Relaxed structures: P63/mmc Zr(10-10) on Pmn21 Cu2HgSiSe4(010)

6 cells of Zr(10-10) on 2 of Cu2HgSiSe4(010), with [1-210] along [001]; the film is strained by +3.8% and +1.6% in the plane and −1.7% along its normal. The learned potential PET-MAD placed the film on the substrate, for up to three pairs of terminations. DFT then relaxed up to 6 Å on each side of the interface, with the rest of the substrate held and the rest of the film rigid, and the same atoms of each slab alone.

The interface (Cu32Hg16Se64Si16Zr60), relaxed in r2SCAN+rVV10:
188
Lattice="6.5741 0 0 0 16.0053 0 0 0 51.84" pbc="T T F"
Se 0.906 2.204 6.754
Se 0.906 5.802 6.757
Se 0.906 10.207 6.754
Se 0.906 13.805 6.757
Se 4.384 3.998 7.484
Se 4.384 12 7.484
Cu 3.06 2.074 7.628
Cu 3.062 5.92 7.624
Cu 3.06 10.077 7.628
Cu 3.062 13.922 7.624
Si 0.088 4.004 7.893
Si 0.088 12.007 7.893
Hg 0.127 0.005 8.049
Hg 0.127 8.008 8.049
Se 3.989 7.999 8.189
Se 3.989 16.002 8.189
Hg 3.29 3.996 10.019
Hg 3.29 11.998 10.019
Se 0.615 4.004 10.143
Se 0.615 12.007 10.143
Si 3.332 -0.001 10.375
Si 3.332 8.002 10.375
Se 1.048 0 10.573
Se 1.048 8.002 10.573
Cu 0.007 2.009 11.32
Cu 0.007 5.994 11.32
Cu 0.007 10.011 11.32
Cu 0.007 13.997 11.32
Se 4.195 1.814 11.451
Se 4.195 6.189 11.451
Se 4.195 9.817 11.451
Se 4.195 14.191 11.451
Se 0.908 2.187 13.565
Se 0.908 5.815 13.565
Se 0.908 10.19 13.565
Se 0.908 13.818 13.565
Cu 3.294 1.993 13.696
Cu 3.294 6.01 13.696
Cu 3.294 9.995 13.696
Cu 3.294 14.013 13.696
Se 4.335 4.001 14.467
Se 4.335 12.004 14.467
Si 0.053 4.001 14.683
Si 0.053 12.004 14.683
Se 3.908 0 14.878
Hg 6.564 0 14.867
Se 3.908 8.003 14.878
Hg 6.564 8.003 14.867
Se 0.621 4.001 16.911
Hg 3.277 4.001 16.922
Se 0.621 12.004 16.911
Hg 3.277 12.004 16.922
Si 3.34 0 17.106
Si 3.34 8.003 17.106
Se 1.048 0 17.322
Se 1.048 8.003 17.322
Cu 0.007 2.009 18.092
Cu 0.007 5.994 18.092
Cu 0.007 10.011 18.092
Cu 0.007 13.997 18.092
Se 4.195 1.814 18.224
Se 4.195 6.189 18.224
Se 4.195 9.817 18.224
Se 4.195 14.191 18.224
Se 0.908 2.187 20.337
Se 0.908 5.815 20.337
Se 0.908 10.19 20.337
Se 0.908 13.818 20.337
Cu 3.294 1.993 20.468
Cu 3.294 6.01 20.468
Cu 3.294 9.995 20.468
Cu 3.294 14.013 20.468
Se 4.335 4.001 21.239
Se 4.335 12.004 21.239
Si 0.053 4.001 21.455
Si 0.053 12.004 21.455
Se 3.908 0 21.65
Hg 6.564 0 21.639
Se 3.908 8.003 21.65
Hg 6.564 8.003 21.639
Se 0.621 4.001 23.683
Hg 3.277 4.001 23.694
Se 0.621 12.004 23.683
Hg 3.277 12.004 23.694
Si 3.34 0 23.878
Si 3.34 8.003 23.878
Se 1.048 0 24.094
Se 1.048 8.003 24.094
Cu 0.007 2.009 24.864
Cu 0.007 5.994 24.864
Cu 0.007 10.011 24.864
Cu 0.007 13.997 24.864
Se 4.195 1.814 24.996
Se 4.195 6.189 24.996
Se 4.195 9.817 24.996
Se 4.195 14.191 24.996
Se 0.908 2.187 27.109
Se 0.908 5.815 27.109
Se 0.908 10.19 27.109
Se 0.908 13.818 27.109
Cu 3.319 10.193 27.226
Cu 3.332 2.08 27.256
Cu 3.357 14.08 27.337
Cu 3.313 6.092 27.791
Si 6.559 12.031 28.148
Se 4.394 0.104 28.229
Si 0.025 3.999 28.162
Hg 6.261 7.955 28.226
Se 4.296 12.071 28.314
Se 4.35 3.996 28.371
Se 3.668 8.315 28.711
Hg 0.616 15.984 28.957
Si 2.957 15.653 29.931
Se 1.307 3.655 30.05
Hg 1.161 11.177 30.218
Hg 2.866 5.983 30.57
Se 0.003 7.374 31.125
Si 3.183 8.57 31.246
Se 3.103 1.458 31.503
Se 5.693 13.355 31.552
Cu 6.343 2.965 31.681
Se 6.415 0.6 31.804
Cu 4.257 15.292 32.002
Cu 1.199 9.406 32.066
Cu 1.574 4.445 32.35
Se 4.831 10.096 32.413
Se 2.217 13.948 32.388
Se 4.679 4.381 32.501
Zr 4.662 7.104 33.031
Zr 0.877 11.883 33.17
Zr 1.447 7.023 33.353
Zr 4.29 12.536 33.543
Zr 4.707 1.697 33.635
Zr 1.452 1.667 33.655
Zr 6.412 14.89 33.963
Zr 2.893 9.706 34.422
Zr 6.428 4.337 34.528
Zr 3.038 4.451 34.61
Zr 6.219 9.572 34.616
Zr 3.004 15.217 34.63
Zr 3.047 7.078 36.11
Zr 6.31 1.601 36.238
Zr 6.272 6.982 36.164
Zr 2.84 12.305 36.239
Zr 6.198 12.32 36.154
Zr 3.011 1.826 36.351
Zr 4.63 14.987 37.073
Zr 1.336 15.056 37.143
Zr 1.365 4.402 37.201
Zr 4.696 4.352 37.192
Zr 1.3 9.654 37.184
Zr 4.586 9.696 37.164
Zr 1.338 1.7 38.993
Zr 4.625 1.7 38.993
Zr 1.338 7.035 38.993
Zr 4.625 7.035 38.993
Zr 1.338 12.37 38.993
Zr 4.625 12.37 38.993
Zr 2.982 4.367 39.871
Zr 6.269 4.367 39.871
Zr 2.982 9.703 39.871
Zr 6.269 9.703 39.871
Zr 2.982 15.038 39.871
Zr 6.269 15.038 39.871
Zr 2.976 1.708 41.774
Zr 6.263 1.708 41.774
Zr 2.976 7.043 41.774
Zr 6.263 7.043 41.774
Zr 2.976 12.378 41.774
Zr 6.263 12.378 41.774
Zr 1.334 4.373 42.56
Zr 4.621 4.373 42.56
Zr 1.334 9.708 42.56
Zr 4.621 9.708 42.56
Zr 1.334 15.043 42.56
Zr 4.621 15.043 42.56
Zr 1.327 1.699 44.395
Zr 4.614 1.699 44.395
Zr 1.327 7.034 44.395
Zr 4.614 7.034 44.395
Zr 1.327 12.369 44.395
Zr 4.614 12.369 44.395
Zr 2.969 4.361 45.116
Zr 6.256 4.361 45.116
Zr 2.969 9.697 45.116
Zr 6.256 9.697 45.116
Zr 2.969 15.032 45.116
Zr 6.256 15.032 45.116

The strained slab of P63/mmc Zr(10-10) alone (Zr60), relaxed in r2SCAN+rVV10:
60
Lattice="6.5741 0 0 0 16.0053 0 0 0 25.6" pbc="T T F"
Zr 1.322 1.591 7.026
Zr 4.744 1.585 7.028
Zr 1.448 6.921 7.029
Zr 4.614 6.927 7.026
Zr 1.337 12.254 7.027
Zr 4.725 12.26 7.028
Zr 3.031 4.359 7.826
Zr 6.316 4.362 7.821
Zr 3.029 9.702 7.824
Zr 6.315 9.693 7.824
Zr 6.322 15.016 7.817
Zr 3.032 15.051 7.831
Zr 3.033 1.739 9.625
Zr 6.319 7.071 9.621
Zr 3.032 12.416 9.617
Zr 6.322 1.737 9.654
Zr 3.034 7.076 9.652
Zr 6.32 12.403 9.654
Zr 1.385 4.438 10.485
Zr 4.679 4.436 10.487
Zr 1.388 9.772 10.487
Zr 4.674 9.772 10.488
Zr 1.393 15.107 10.489
Zr 4.673 15.107 10.486
Zr 1.391 1.74 12.365
Zr 4.678 1.74 12.365
Zr 1.391 7.075 12.365
Zr 4.678 7.075 12.365
Zr 1.391 12.411 12.365
Zr 4.678 12.411 12.365
Zr 3.035 4.408 13.244
Zr 6.322 4.408 13.244
Zr 3.035 9.743 13.244
Zr 6.322 9.743 13.244
Zr 3.035 15.078 13.244
Zr 6.322 15.078 13.244
Zr 3.029 1.749 15.146
Zr 6.316 1.749 15.146
Zr 3.029 7.084 15.146
Zr 6.316 7.084 15.146
Zr 3.029 12.419 15.146
Zr 6.316 12.419 15.146
Zr 1.387 4.414 15.932
Zr 4.674 4.414 15.932
Zr 1.387 9.749 15.932
Zr 4.674 9.749 15.932
Zr 1.387 15.084 15.932
Zr 4.674 15.084 15.932
Zr 1.38 1.74 17.767
Zr 4.667 1.74 17.767
Zr 1.38 7.075 17.767
Zr 4.667 7.075 17.767
Zr 1.38 12.41 17.767
Zr 4.667 12.41 17.767
Zr 3.022 4.402 18.488
Zr 6.309 4.402 18.488
Zr 3.022 9.737 18.488
Zr 6.309 9.737 18.488
Zr 3.022 15.072 18.488
Zr 6.309 15.072 18.488
